Relaxed point defects in Sr4As2O (I4/mmm)

Each is one defect in a periodic cell, named by the atoms that it adds and removes. Nearby atoms may have rearranged, and its site needn't be the most stable one. Unless it was free, the lattice is the bulk crystal's, which may come from another functional.

One O vacancy (As16O7Sr32, charge +2), relaxed in r2SCAN:
55
Lattice="-9.6943 0 0 0 -9.6943 0 -4.8472 -4.8472 16.3555" pbc="T T T"
Sr 0 -7.267 0.002
Sr -2.419 -4.849 -0.001
Sr -9.694 -2.431 0.003
Sr -7.265 -0.002 0.005
Sr -2.429 -0.002 0.001
As -9.696 -9.695 2.133
As -4.847 -9.698 2.217
As -9.694 -4.848 2.217
As -4.847 -4.851 2.256
Sr -7.242 -7.245 2.796
Sr -2.446 -7.249 2.796
Sr -7.242 -2.454 2.798
Sr -2.45 -2.453 2.796
Sr -9.693 -9.697 5.071
Sr -4.843 -9.697 5.275
Sr -9.695 -4.853 5.274
Sr -4.848 -4.848 5.325
As -7.324 -7.326 5.978
As -2.358 -7.335 5.986
As -7.329 -2.366 5.985
As -2.371 -2.375 5.98
Sr -7.167 -9.692 8.172
O -4.847 -9.697 8.175
Sr -2.527 -9.702 8.18
Sr -4.846 -7.257 8.176
Sr -9.688 -7.17 8.182
O -9.694 -4.85 8.177
O -4.847 -4.85 8.174
Sr -2.44 -4.852 8.177
Sr -7.254 -4.848 8.176
Sr -9.699 -2.53 8.172
Sr -4.847 -2.443 8.177
As -12.063 -12.067 10.373
As -7.333 -12.06 10.366
As -12.059 -7.335 10.368
As -7.322 -7.326 10.373
Sr -4.847 -4.85 11.026
Sr -4.85 -9.697 11.078
Sr -9.693 -4.846 11.078
Sr -9.695 -9.696 11.285
Sr -12.145 -12.146 13.554
Sr -7.248 -12.142 13.554
Sr -12.144 -7.247 13.552
Sr -7.245 -7.247 13.554
As -4.846 -9.694 14.137
As -9.695 -4.849 14.138
As -4.847 -4.847 14.099
As -9.693 -9.698 14.222
O -12.118 -12.12 16.352
Sr -9.694 -12.125 16.354
O -7.271 -12.12 16.352
Sr -12.123 -9.696 16.351
O -12.118 -7.273 16.353
Sr -9.695 -7.268 16.352
O -7.271 -7.273 16.353

One As vacancy (As15O8Sr32, charge +3), relaxed in r2SCAN:
55
Lattice="-9.6943 0 0 0 -9.6943 0 -4.8472 -4.8472 16.3555" pbc="T T T"
O -7.305 -7.298 0.296
O -2.401 -7.295 0.296
O -7.301 -2.393 0.274
O -2.397 -2.392 0.298
As -4.859 -9.693 2.211
As -9.698 -4.84 2.211
As -4.851 -4.843 2.229
Sr -7.059 -7.066 2.841
Sr -7.061 -2.633 2.85
Sr -2.632 -2.637 2.843
Sr -2.643 -7.052 2.855
Sr -4.845 -9.701 5.317
Sr -9.691 -4.85 5.318
Sr -4.857 -4.838 5.454
Sr -9.704 -9.689 5.551
As -7.301 -7.298 5.924
As -2.392 -7.301 5.926
As -7.3 -2.4 5.924
As -2.399 -2.396 5.925
O -9.696 -9.695 8.059
Sr -4.85 -7.276 8.145
O -4.848 -4.847 8.065
Sr -2.421 -4.849 8.146
Sr -7.258 -9.696 8.17
O -4.849 -9.695 8.235
Sr -2.44 -9.695 8.179
Sr -9.696 -7.257 8.179
O -9.696 -4.848 8.236
Sr -7.277 -4.849 8.158
Sr -9.697 -2.439 8.171
Sr -4.85 -2.419 8.16
As -12.126 -12.128 10.367
As -7.265 -12.125 10.367
As -12.127 -7.263 10.37
As -7.26 -7.266 10.367
Sr -4.853 -9.69 10.924
Sr -9.7 -4.842 10.925
Sr -9.69 -9.699 10.962
Sr -4.843 -4.853 11.009
Sr -12.102 -12.089 13.366
Sr -7.298 -12.093 13.366
Sr -12.089 -7.302 13.372
Sr -7.302 -7.286 13.367
As -9.697 -9.691 14.135
As -4.854 -9.696 14.107
As -9.695 -4.842 14.108
As -4.856 -4.844 14.295
Sr -9.698 -12.1 16.342
Sr -4.853 -11.985 16.272
Sr -12.105 -9.691 16.343
Sr -7.292 -9.692 16.34
Sr -4.85 -7.399 16.262
Sr -9.696 -7.285 16.341
Sr -11.99 -4.845 16.261
Sr -7.407 -4.844 16.274

One As vacancy (As15O8Sr32, charge +1), loosely relaxed in r2SCAN:
55
Lattice="-9.6943 0 0 0 -9.6943 0 -4.8472 -4.8472 16.3555" pbc="T T T"
Sr -7.232 -9.695 0.012
Sr -2.467 -9.69 0.015
Sr -0.005 -7.233 0.021
Sr -9.694 -2.457 0.012
O -7.278 -7.275 0.192
O -2.423 -7.273 0.165
O -2.42 -2.419 0.171
As -4.858 -9.709 2.224
As -9.683 -4.832 2.222
As -4.852 -4.839 2.232
Sr -7.168 -7.168 2.824
Sr -2.541 -7.153 2.848
Sr -2.527 -2.528 2.823
Sr -7.156 -2.541 2.871
Sr -9.699 -9.686 5.346
Sr -4.847 -9.691 5.327
Sr -9.697 -4.857 5.329
Sr -4.848 -4.852 5.415
As -7.264 -7.263 5.94
As -2.433 -7.263 5.944
As -7.266 -2.429 5.944
As -2.434 -2.427 5.938
O -9.699 -9.694 7.942
Sr -7.278 -9.693 8.147
Sr -9.698 -7.274 8.146
O -4.85 -4.846 8.113
Sr -4.852 -12.112 8.176
O -4.851 -9.692 8.177
Sr -2.424 -9.694 8.153
Sr -4.853 -7.273 8.166
O -9.699 -4.847 8.178
Sr -7.279 -4.848 8.168
Sr -2.424 -4.847 8.172
Sr -9.698 -2.421 8.15
As -12.109 -12.109 10.391
As -7.285 -12.108 10.392
As -12.116 -7.277 10.401
As -7.286 -7.279 10.4
Sr -9.702 -9.692 11.039
Sr -4.845 -9.689 10.973
Sr -4.845 -4.851 11.009
Sr -9.701 -4.846 10.976
Sr -12.13 -12.126 13.46
Sr -7.263 -12.126 13.467
Sr -12.128 -7.258 13.514
Sr -7.268 -7.259 13.47
As -9.685 -9.704 14.128
As -4.86 -9.703 14.135
As -9.685 -4.837 14.134
As -4.86 -4.839 14.195
Sr -9.696 -12.114 16.324
Sr -12.12 -9.694 16.32
Sr -7.271 -9.696 16.326
O -12.122 -7.267 16.349
Sr -9.696 -7.276 16.32

One As vacancy (As15O8Sr32, charge -1), loosely relaxed in r2SCAN:
55
Lattice="-9.6943 0 0 0 -9.6943 0 -4.8472 -4.8472 16.3555" pbc="T T T"
Sr -7.249 -9.677 0.025
O -7.258 -7.253 0.009
O -2.412 -7.283 0.049
Sr -9.684 -7.228 0.038
Sr -0.02 -2.454 0.018
Sr -2.461 -0.012 0.035
As -4.863 -9.705 2.209
As -9.687 -4.829 2.209
As -4.853 -4.841 2.221
Sr -7.132 -7.125 2.84
Sr -2.57 -2.563 2.845
Sr -2.497 -7.2 2.855
Sr -7.21 -2.487 2.872
Sr -9.72 -9.667 5.152
Sr -4.846 -9.688 5.295
Sr -9.705 -4.855 5.294
Sr -4.856 -4.838 5.382
As -2.418 -7.275 5.95
As -7.254 -7.263 5.966
As -7.26 -2.434 5.951
As -2.435 -2.441 5.969
Sr -7.279 -9.692 8.124
Sr -2.42 -9.699 8.142
Sr -9.692 -7.275 8.145
Sr -9.7 -2.417 8.121
Sr -4.849 -12.113 8.178
O -9.697 -9.693 8.163
O -4.85 -9.694 8.206
Sr -4.849 -7.275 8.177
Sr -12.114 -4.845 8.179
O -9.695 -4.845 8.203
Sr -7.276 -4.846 8.175
O -4.847 -4.847 8.185
As -12.13 -12.108 10.405
As -7.286 -12.108 10.402
As -12.133 -7.258 10.404
As -7.282 -7.262 10.405
Sr -9.68 -9.712 11.018
Sr -4.843 -9.704 11.01
Sr -4.838 -4.859 11.04
Sr -9.683 -4.849 11.008
Sr -7.238 -12.152 13.525
Sr -12.119 -12.131 13.522
Sr -12.132 -7.254 13.54
Sr -7.265 -7.274 13.524
As -9.695 -9.695 14.132
As -4.854 -9.701 14.142
As -9.694 -4.842 14.142
As -4.859 -4.843 14.203
Sr -9.686 -12.117 16.328
Sr -12.12 -9.679 16.327
Sr -7.28 -9.704 16.329
O -12.138 -7.253 16.314
Sr -9.712 -7.267 16.328
O -7.291 -7.285 16.35

One As vacancy (As15O8Sr32, charge +2, atomic moments summing to 0.2 μB), relaxed in r2SCAN:
55
Lattice="-9.6943 0 0 0 -9.6943 0 -4.8472 -4.8472 16.3555" pbc="T T T"
O -7.288 -7.286 0.243
O -7.285 -2.41 0.188
O -2.411 -7.284 0.267
O -2.411 -2.407 0.251
As -4.865 -9.701 2.22
As -9.687 -4.839 2.216
As -4.853 -4.842 2.231
Sr -7.107 -7.108 2.827
Sr -2.598 -7.098 2.846
Sr -7.109 -2.587 2.838
Sr -2.587 -2.589 2.83
Sr -4.851 -9.701 5.323
Sr -9.689 -4.848 5.32
Sr -9.699 -9.691 5.433
Sr -4.857 -4.84 5.419
As -7.284 -7.275 5.93
As -2.416 -7.282 5.935
As -7.281 -2.417 5.928
As -2.419 -2.417 5.935
O -9.697 -9.694 7.992
Sr -4.852 -7.276 8.149
O -4.849 -4.847 8.141
Sr -7.268 -9.696 8.152
O -4.849 -9.694 8.233
Sr -2.431 -9.695 8.157
Sr -9.697 -7.266 8.158
O -9.698 -4.847 8.238
Sr -7.279 -4.847 8.16
Sr -2.421 -4.849 8.151
Sr -9.698 -2.429 8.153
Sr -4.852 -2.419 8.16
As -12.116 -12.115 10.377
As -7.281 -12.109 10.375
As -12.115 -7.27 10.384
As -7.274 -7.275 10.375
Sr -4.85 -9.688 10.945
Sr -9.701 -4.843 10.946
Sr -9.695 -9.696 11.007
Sr -4.845 -4.853 10.98
Sr -12.122 -12.11 13.41
Sr -7.272 -12.115 13.405
Sr -12.113 -7.274 13.425
Sr -7.276 -7.265 13.407
As -9.691 -9.698 14.133
As -4.854 -9.698 14.133
As -9.69 -4.843 14.134
As -4.858 -4.839 14.222
Sr -9.695 -12.108 16.336
Sr -4.852 -12.033 16.324
Sr -12.11 -9.695 16.33
Sr -7.283 -9.694 16.337
Sr -4.85 -7.352 16.311
Sr -9.696 -7.282 16.333
Sr -12.037 -4.847 16.31
Sr -7.358 -4.844 16.328

One Sr vacancy (As16O8Sr31, charge -2), loosely relaxed in r2SCAN:
55
Lattice="-9.6943 0 0 0 -9.6943 0 -4.8472 -4.8472 16.3555" pbc="T T T"
Sr -2.22 -9.613 0
O -7.228 -7.272 0.019
Sr -4.849 -7.266 0.003
O -7.292 -2.427 0
Sr -4.852 -2.425 0.001
As -4.853 -9.697 2.21
As -4.838 -4.841 2.207
As -9.699 -9.792 2.31
As -9.697 -4.744 2.309
Sr -7.474 -7.272 2.65
Sr -2.226 -7.27 2.652
Sr -7.246 -2.425 2.795
Sr -2.451 -2.418 2.797
Sr -4.853 -9.638 5.263
Sr -4.854 -4.903 5.264
Sr -9.694 -9.742 5.361
Sr -9.697 -4.8 5.36
As -7.283 -7.271 5.911
As -2.417 -7.27 5.91
As -7.269 -2.425 5.974
As -2.433 -2.426 5.976
Sr -4.851 -2.423 8.134
Sr -9.694 -12.119 8.197
O -9.696 -9.699 8.159
Sr -7.273 -9.694 8.172
O -4.849 -9.69 8.196
Sr -2.425 -9.694 8.174
Sr -9.695 -7.272 8.208
Sr -4.85 -7.27 8.153
O -4.848 -4.85 8.197
O -9.696 -4.844 8.156
Sr -7.272 -4.848 8.172
Sr -2.425 -4.848 8.175
As -12.13 -12.117 10.435
As -7.26 -12.119 10.434
As -12.112 -7.269 10.375
As -7.277 -7.269 10.376
Sr -4.851 -9.651 10.994
Sr -4.844 -4.891 10.991
Sr -9.692 -9.747 11.087
Sr -9.693 -4.793 11.083
Sr -12.104 -7.28 13.555
Sr -7.29 -7.27 13.554
Sr -12.314 -12.111 13.693
Sr -7.075 -12.114 13.698
As -4.854 -9.594 14.04
As -4.845 -4.945 14.04
As -9.698 -9.686 14.143
As -9.707 -4.849 14.143
Sr -12.333 -9.776 16.349
O -7.259 -7.268 16.34
Sr -12.326 -14.464 16.354
O -7.318 -12.116 16.353
Sr -7.066 -9.772 16.352
Sr -4.851 -7.267 16.354

One interstitial O atom (As16O9Sr32, charge -2), relaxed in r2SCAN:
57
Lattice="-9.6943 0 0 0 -9.6943 0 -4.8472 -4.8472 16.3555" pbc="T T T"
Sr -2.42 -9.697 0.198
As -9.484 -4.846 2.074
As -5.047 -4.848 2.071
As -9.616 -9.69 2.222
As -4.921 -9.696 2.214
Sr -7.266 -7.183 2.887
Sr -2.421 -2.808 2.948
Sr -7.269 -2.517 2.884
Sr -2.42 -6.884 2.951
O -2.419 -4.843 4.081
Sr -10.08 -4.843 5.22
Sr -4.453 -4.842 5.214
Sr -9.781 -9.696 5.288
Sr -4.756 -9.69 5.284
As -7.27 -7.343 5.957
As -7.266 -2.348 5.959
As -2.427 -7.471 6.1
As -2.424 -2.221 6.1
Sr -7.269 -4.845 7.979
Sr -9.688 -12.107 8.193
Sr -4.848 -12.107 8.192
Sr -7.268 -9.692 8.194
Sr -9.686 -7.277 8.192
Sr -4.85 -7.278 8.193
Sr -12.117 -4.849 8.327
O -9.695 -4.844 8.305
O -4.846 -4.845 8.317
Sr -12.116 -9.69 8.36
O -9.672 -9.692 8.44
O -4.865 -9.692 8.447
As -12.115 -12.15 10.431
As -7.273 -12.145 10.41
As -12.109 -7.234 10.436
As -7.266 -7.236 10.411
Sr -9.635 -9.691 11.013
Sr -4.903 -9.695 11.017
Sr -9.604 -4.847 10.98
Sr -4.938 -4.849 10.981
Sr -12.12 -12.181 13.51
Sr -7.269 -12.205 13.547
Sr -12.116 -7.211 13.512
Sr -7.267 -7.182 13.545
As -9.652 -9.697 14.097
As -4.885 -9.695 14.096
As -4.882 -4.852 14.12
As -9.664 -4.848 14.122
O -12.116 -12.14 16.076
O -12.116 -7.252 16.082
O -7.269 -12.118 16.23
Sr -12.116 -9.696 16.168
Sr -7.27 -9.696 16.209
O -7.27 -7.274 16.237
Sr -14.53 -12.124 16.338
Sr -9.702 -12.129 16.341
Sr -14.531 -7.269 16.34
Sr -9.703 -7.266 16.343
Sr -12.121 -4.849 16.34

One interstitial As atom (As17O8Sr32, charge +1), relaxed in r2SCAN:
57
Lattice="-9.6943 0 0 0 -9.6943 0 -4.8472 -4.8472 16.3555" pbc="T T T"
Sr -4.812 -2.413 0.02
Sr -0.047 -2.437 0.119
O -7.276 -7.255 0.152
O -7.275 -2.448 0.263
As -9.68 -9.648 2.233
As -4.887 -9.634 2.229
As -9.761 -5.04 2.152
As -4.771 -4.96 2.158
Sr -7.296 -7.359 2.792
Sr -7.216 -2.334 2.83
Sr -2.379 -7.431 2.939
As -2.398 -4.417 3.094
Sr -2.46 -1.54 3.189
Sr -4.684 -4.954 5.383
Sr -9.829 -4.887 5.386
Sr -9.51 -9.668 5.461
Sr -5.033 -9.592 5.469
As -7.275 -7.309 5.944
As -7.275 -2.408 5.942
As -2.432 -7.404 5.993
As -2.409 -2.447 6.062
O -9.701 -4.878 8.024
O -4.832 -4.883 8.028
Sr -2.422 -9.744 8.128
Sr -7.266 -4.884 8.05
Sr -4.861 -2.457 8.123
O -9.679 -9.722 8.167
O -4.86 -9.72 8.163
Sr -9.707 -7.295 8.177
Sr -4.828 -7.295 8.237
Sr -9.675 -2.457 8.188
Sr -7.269 -9.716 8.323
Sr -12.114 -4.87 8.281
As -7.255 -12.18 10.383
As -12.122 -12.148 10.391
As -12.105 -7.306 10.395
As -7.275 -7.249 10.375
Sr -4.751 -9.771 11.007
Sr -9.786 -9.693 11.004
Sr -9.595 -4.883 11.044
Sr -4.94 -4.817 11.043
Sr -12.089 -12.186 13.434
Sr -12.153 -7.227 13.436
Sr -7.317 -12.019 13.48
Sr -7.216 -7.343 13.476
As -9.759 -9.702 14.114
As -4.79 -9.685 14.113
As -9.783 -4.864 14.121
As -4.771 -4.88 14.118
O -7.278 -12.111 16.034
O -7.27 -7.253 15.973
Sr -7.266 -4.845 16.119
Sr -12.12 -9.692 16.237
Sr -7.277 -9.677 16.237
Sr -9.691 -12.161 16.322
Sr -4.858 -12.16 16.256
Sr -12.133 -4.863 16.337

One interstitial As atom (As17O8Sr32, charge +3), relaxed in r2SCAN:
57
Lattice="-9.6943 0 0 0 -9.6943 0 -4.8472 -4.8472 16.3555" pbc="T T T"
Sr -2.457 -9.687 0.067
Sr -4.878 -7.295 0.088
Sr -0.041 -7.276 0.07
Sr -4.879 -2.393 0.052
Sr -0.04 -2.401 0.107
Sr -2.391 -4.842 0.158
Sr -7.305 -9.69 0.27
As -4.878 -4.833 2.186
As -9.751 -9.686 2.324
As -4.82 -9.688 2.306
As -9.715 -4.847 2.281
Sr -7.275 -7.211 2.916
Sr -7.235 -2.472 2.92
Sr -2.379 -7.31 2.967
Sr -2.422 -2.376 2.966
Sr -4.782 -4.851 5.266
Sr -9.635 -4.823 5.316
Sr -9.651 -9.71 5.394
Sr -4.714 -9.667 5.404
As -7.142 -7.196 6.014
As -7.157 -2.486 6.016
As -2.318 -7.214 6.082
As -2.321 -2.468 6.087
Sr -7.123 -9.683 8.002
Sr -9.534 -12.12 8.239
O -9.53 -9.688 8.237
O -4.729 -9.683 8.187
Sr -9.537 -7.253 8.217
Sr -12.004 -4.84 8.221
Sr -7.154 -4.842 8.232
Sr -4.754 -12.103 8.257
Sr -11.99 -9.684 8.271
Sr -4.743 -7.264 8.284
O -9.611 -4.839 8.547
O -4.688 -4.834 8.61
As -7.13 -12.124 10.461
As -7.128 -7.245 10.468
As -11.89 -11.816 10.618
As -11.879 -7.519 10.597
Sr -9.072 -9.679 10.865
Sr -5.052 -9.692 11.126
Sr -9.441 -4.873 11.095
Sr -4.994 -4.836 11.103
As -11.873 -9.69 12.118
Sr -12.165 -12.424 13.732
Sr -7.237 -12.163 13.652
Sr -7.202 -7.217 13.654
Sr -12.2 -6.978 13.719
As -9.977 -9.683 13.893
As -5.042 -9.682 14.239
As -9.738 -4.841 14.219
As -4.864 -4.832 14.222
O -12.15 -12.13 16.337
O -7.321 -12.097 16.25
Sr -12.221 -9.69 16.316
O -7.318 -7.279 16.255
O -12.153 -7.249 16.338

One interstitial As atom (As17O8Sr32, charge -1), loosely relaxed in r2SCAN:
57
Lattice="-9.6943 0 0 0 -9.6943 0 -4.8472 -4.8472 16.3555" pbc="T T T"
Sr -4.827 -6.943 0.281
Sr -4.833 -2.704 0.289
As -9.679 -9.672 2.205
As -4.85 -9.669 2.243
As -9.679 -4.831 2.192
As -6.1 -4.821 2.419
As -3.618 -4.827 2.406
Sr -7.442 -7.451 2.907
Sr -2.154 -7.369 2.935
Sr -2.155 -2.286 2.899
Sr -7.449 -2.206 2.938
Sr -4.84 -4.817 5.182
Sr -9.591 -4.831 5.293
Sr -4.77 -9.682 5.388
Sr -9.692 -9.664 5.487
As -7.262 -7.259 5.987
As -2.355 -7.278 5.997
As -7.256 -2.39 6.005
As -2.36 -2.359 5.982
O -9.657 -9.671 8.082
O -4.808 -9.671 8.055
Sr -12.085 -4.822 8.115
Sr -9.658 -12.096 8.197
Sr -4.806 -12.102 8.176
Sr -12.083 -9.671 8.244
Sr -7.228 -9.669 8.192
Sr -9.654 -7.245 8.214
Sr -4.811 -7.239 8.16
O -9.655 -4.823 8.243
Sr -7.222 -4.826 8.196
O -4.805 -4.823 8.323
As -12.071 -12.087 10.382
As -7.246 -12.063 10.379
As -12.079 -7.254 10.38
As -7.241 -7.278 10.386
Sr -9.685 -4.814 10.947
Sr -4.843 -9.66 11.031
Sr -4.779 -4.834 10.987
Sr -9.623 -9.681 11.061
Sr -7.342 -12.163 13.524
Sr -11.986 -12.11 13.521
Sr -11.969 -7.227 13.521
Sr -7.357 -7.186 13.528
As -4.826 -9.671 14.019
As -9.661 -4.821 14.028
As -4.832 -4.818 14.077
As -9.672 -9.67 14.158
O -12.084 -7.223 16.049
O -12.089 -12.123 16.065
O -7.258 -12.127 16.077
O -7.254 -7.22 16.087
Sr -4.827 -12.261 16.231
Sr -12.348 -9.67 16.164
Sr -7.011 -9.673 16.154
Sr -4.819 -7.079 16.22
Sr -11.87 -4.829 16.218
Sr -7.485 -4.826 16.275

One interstitial As atom (As17O8Sr32, charge -3, atomic moments summing to 0.5 μB), relaxed in r2SCAN:
57
Lattice="-9.6943 0 0 0 -9.6943 0 -4.8472 -4.8472 16.3555" pbc="T T T"
Sr -4.802 -6.994 0.372
Sr -4.8 -2.697 0.382
As -9.645 -9.7 2.094
As -9.647 -4.856 2.107
As -4.787 -9.688 2.245
As -3.567 -4.853 2.423
As -6.031 -4.844 2.42
Sr -2.016 -7.387 3.01
Sr -7.622 -7.346 3.006
Sr -7.62 -2.342 3.023
Sr -1.98 -2.341 3.012
Sr -4.801 -4.833 5.211
Sr -4.812 -9.703 5.299
Sr -9.677 -4.878 5.259
Sr -9.646 -9.673 5.371
As -7.166 -7.308 6.063
As -2.452 -7.304 6.07
As -7.145 -2.367 6.072
As -2.467 -2.376 6.066
Sr -9.652 -2.421 8.133
Sr -12.085 -9.692 8.223
Sr -7.219 -9.689 8.236
Sr -9.653 -7.268 8.177
Sr -4.805 -7.265 8.237
Sr -12.091 -4.842 8.176
Sr -7.215 -4.844 8.157
Sr -4.805 -12.115 8.26
O -9.653 -9.692 8.28
O -9.653 -4.843 8.266
O -4.804 -9.688 8.42
O -4.806 -4.843 8.432
As -12.029 -12.116 10.412
As -7.274 -12.123 10.409
As -12.042 -7.262 10.413
As -7.263 -7.258 10.412
Sr -9.644 -4.828 10.936
Sr -9.658 -9.709 11.005
Sr -4.793 -9.676 11.008
Sr -4.815 -4.857 11.01
Sr -11.928 -12.167 13.536
Sr -7.377 -12.161 13.534
Sr -11.909 -7.21 13.534
Sr -7.389 -7.235 13.533
As -4.803 -9.694 14.014
As -9.648 -4.841 14.037
As -4.788 -4.841 14.052
As -9.648 -9.693 14.151
O -12.05 -12.144 16.031
O -7.25 -12.147 16.026
O -12.045 -7.24 16.026
O -7.247 -7.246 16.023
Sr -12.288 -9.691 16.146
Sr -4.802 -12.261 16.163
Sr -7.004 -9.695 16.152
Sr -4.8 -7.124 16.153
Sr -11.867 -4.846 16.33
Sr -7.425 -4.85 16.313

One interstitial As atom (As17O8Sr32, charge +2, atomic moments summing to 0.5 μB), loosely relaxed in r2SCAN:
57
Lattice="-9.6943 0 0 0 -9.6943 0 -4.8472 -4.8472 16.3555" pbc="T T T"
Sr -7.355 -4.836 0.011
O -7.311 -2.405 0
Sr -4.885 -2.386 0.048
Sr -2.466 -9.684 0.109
Sr -4.887 -7.287 0.069
Sr -0.045 -7.261 0.096
Sr -2.45 -4.836 0.11
Sr -0.043 -2.413 0.119
Sr -7.314 -9.685 0.19
As -4.884 -4.834 2.237
As -9.743 -9.678 2.336
As -4.851 -9.686 2.315
As -9.744 -4.841 2.283
Sr -7.25 -7.257 2.93
Sr -2.404 -7.27 2.938
Sr -7.231 -2.428 2.931
Sr -2.428 -2.416 2.936
Sr -9.618 -4.83 5.333
Sr -4.811 -4.847 5.331
Sr -9.668 -9.705 5.405
Sr -4.666 -9.674 5.419
As -7.173 -7.199 6.017
As -7.181 -2.488 6.021
As -2.302 -7.224 6.061
As -2.301 -2.463 6.06
Sr -7.118 -9.686 8
O -4.712 -9.686 7.985
Sr -9.542 -12.123 8.247
Sr -4.756 -12.1 8.238
Sr -9.547 -7.255 8.225
Sr -12.003 -4.836 8.218
Sr -7.157 -4.843 8.234
Sr -11.985 -9.694 8.3
O -9.528 -9.689 8.274
Sr -4.745 -7.275 8.26
O -4.708 -4.839 8.509
O -9.602 -4.844 8.57
As -7.105 -12.125 10.482
As -12.011 -11.99 10.537
As -11.985 -7.401 10.536
As -7.098 -7.239 10.483
Sr -8.984 -9.683 10.938
Sr -9.496 -4.86 11.115
Sr -4.925 -4.828 11.088
Sr -5.009 -9.69 11.246
As -11.745 -9.7 11.887
Sr -12.195 -12.293 13.717
Sr -7.247 -12.181 13.671
Sr -7.224 -7.194 13.673
Sr -12.212 -7.098 13.714
As -9.839 -9.682 14.021
As -9.742 -4.832 14.201
As -4.872 -4.833 14.215
As -5.033 -9.684 14.289
O -7.32 -12.106 16.301
O -7.317 -7.261 16.298
O -12.158 -12.117 16.353

One interstitial As atom (As17O8Sr32, charge -2, atomic moments summing to 0.3 μB), loosely relaxed in r2SCAN:
57
Lattice="-9.6943 0 0 0 -9.6943 0 -4.8472 -4.8472 16.3555" pbc="T T T"
Sr -4.799 -2.726 0.304
Sr -4.796 -7.005 0.36
As -9.641 -9.737 2.164
As -4.778 -9.742 2.247
As -9.642 -4.772 2.168
As -6.016 -4.852 2.416
As -3.554 -4.867 2.421
Sr -2.132 -2.272 2.945
Sr -7.604 -7.367 2.995
Sr -2.041 -7.421 3.009
Sr -7.485 -2.294 2.969
Sr -4.801 -4.866 5.208
Sr -4.812 -9.655 5.349
Sr -9.681 -5.018 5.288
Sr -9.655 -9.527 5.437
As -7.216 -2.378 6.021
As -2.396 -2.372 6.013
As -7.186 -7.291 6.059
As -2.437 -7.295 6.072
Sr -9.654 -2.421 8.104
Sr -4.808 -12.115 8.197
Sr -12.083 -9.696 8.232
O -9.654 -9.679 8.204
Sr -7.227 -9.693 8.24
Sr -12.088 -4.833 8.179
O -9.657 -4.849 8.247
Sr -7.223 -4.834 8.159
O -4.809 -9.696 8.322
Sr -9.653 -7.262 8.276
Sr -4.808 -7.261 8.252
O -4.807 -4.834 8.389
As -12.049 -12.107 10.393
As -7.261 -12.111 10.393
As -12.053 -7.268 10.415
As -7.253 -7.261 10.414
Sr -9.657 -9.729 11.037
Sr -4.797 -9.71 11.011
Sr -9.643 -4.8 10.957
Sr -4.815 -4.825 11.012
Sr -11.953 -12.164 13.544
Sr -7.352 -12.156 13.538
Sr -11.938 -7.216 13.538
Sr -7.36 -7.238 13.538
As -4.8 -9.708 14.021
As -9.65 -4.845 14.046
As -4.787 -4.841 14.076
As -9.645 -9.702 14.16
O -12.064 -12.149 16.071
O -7.233 -12.149 16.053
O -7.241 -7.251 16.06
O -12.046 -7.244 16.056
Sr -4.802 -12.291 16.199
Sr -12.292 -9.696 16.154
Sr -6.993 -9.701 16.162
Sr -14.491 -7.117 16.195
Sr -11.848 -4.851 16.301
Sr -7.439 -4.852 16.277

One interstitial Sr atom (As16O8Sr33, charge +2), loosely relaxed in r2SCAN:
57
Lattice="-9.6943 0 0 0 -9.6943 0 -4.8472 -4.8472 16.3555" pbc="T T T"
Sr -4.851 -7.262 -0.001
Sr -7.267 -4.846 0.045
Sr -9.686 -2.43 0
O -7.269 -7.266 0.131
O -2.42 -7.309 0.108
Sr -2.422 -4.846 0.084
O -7.268 -2.425 0.131
O -2.421 -2.385 0.106
As -9.666 -9.693 2.19
As -4.872 -9.69 2.198
As -9.674 -4.848 2.293
As -4.863 -4.846 2.293
Sr -2.418 -7.746 2.672
Sr -2.427 -1.949 2.669
Sr -7.276 -7.335 2.807
Sr -7.257 -2.359 2.803
Sr -2.43 -4.847 4.088
Sr -9.628 -9.69 5.376
Sr -4.91 -9.696 5.374
Sr -9.215 -4.845 5.506
Sr -5.32 -4.846 5.505
As -2.427 -7.286 5.88
As -2.421 -2.411 5.882
As -7.266 -7.296 5.981
As -7.267 -2.396 5.973
O -9.696 -9.694 8.037
O -4.842 -9.695 8.056
Sr -2.422 -9.696 8.122
O -9.655 -4.847 8.071
O -4.881 -4.848 8.088
Sr -2.42 -4.846 8.087
Sr -9.696 -12.111 8.174
Sr -4.842 -12.113 8.18
Sr -7.27 -9.692 8.214
Sr -9.701 -7.276 8.173
Sr -4.838 -7.278 8.176
Sr -7.269 -4.848 8.504
As -12.11 -12.122 10.37
As -7.274 -12.067 10.404
As -12.113 -7.269 10.375
As -7.272 -7.318 10.406
Sr -9.716 -9.696 11.031
Sr -4.818 -9.695 11.022
Sr -9.798 -4.85 11.062
Sr -4.739 -4.843 11.054
Sr -12.11 -12.092 13.51
Sr -7.273 -12.013 13.472
Sr -7.265 -7.373 13.473
Sr -12.125 -7.297 13.51
As -4.797 -4.853 14.12
As -9.743 -4.842 14.119
As -9.688 -9.694 14.158
As -4.854 -9.694 14.157
Sr -7.27 -4.848 16.021
Sr -14.533 -12.112 16.342
Sr -9.696 -7.277 16.341
Sr -12.116 -4.846 16.309
